Relaxed structures: CsScSeTe

In CsScSeTe, every Sc atom was replaced by Ga or Bi. Each began in the structure of CsScSeTe, and the atoms and the lattice relaxed within its symmetry.

CsScSeTe (Pmm2), unstable to distortion according to a learned potential, relaxed in PBEsol (CP2K):
{"group": "Pmm2", "cell": {"a": 4.348, "b": 4.651, "c": 8.458}, "sites": [["Cs", "1d", 0.5, 0.5, 0.5277], ["Sc", "1a", 0, 0, 0.995], ["Se", "1c", 0.5, 0, 0.83], ["Te", "1b", 0, 0.5, 0.1772]]}

CsGaSeTe (Pmm2), unstable to distortion according to a learned potential, relaxed in PBEsol (CP2K):
{"group": "Pmm2", "cell": {"a": 4.066, "b": 4.344, "c": 8.651}, "sites": [["Cs", "1d", 0.5, 0.5, 0.5279], ["Ga", "1a", 0, 0, 0.9962], ["Se", "1c", 0.5, 0, 0.8312], ["Te", "1b", 0, 0.5, 0.1746]]}

CsBiSeTe (Pmm2), unstable to distortion according to a learned potential, relaxed in PBEsol (CP2K):
{"group": "Pmm2", "cell": {"a": 4.775, "b": 4.826, "c": 8.731}, "sites": [["Bi", "1a", 0, 0, 0.0118], ["Cs", "1d", 0.5, 0.5, 0.4739], ["Se", "1b", 0, 0.5, 0.1883], ["Te", "1c", 0.5, 0, 0.7961]]}

CsGaSeTe (Pmm2), held on the lattice of CsScSeTe, relaxed in PBE (VASP):
{"group": "Pmm2", "cell": {"a": 4.412, "b": 4.712, "c": 8.536}, "sites": [["Cs", "1d", 0.5, 0.5, 0.5296], ["Ga", "1a", 0, 0, 0.996], ["Se", "1c", 0.5, 0, 0.8372], ["Te", "1b", 0, 0.5, 0.1671]]}

CsGaSeTe (Pmm2), held on the lattice of CsScSeTe, relaxed in PBEsol (CP2K):
{"group": "Pmm2", "cell": {"a": 4.348, "b": 4.651, "c": 8.458}, "sites": [["Cs", "1d", 0.5, 0.5, 0.5302], ["Ga", "1a", 0, 0, 0.9958], ["Se", "1c", 0.5, 0, 0.8355], ["Te", "1b", 0, 0.5, 0.1684]]}
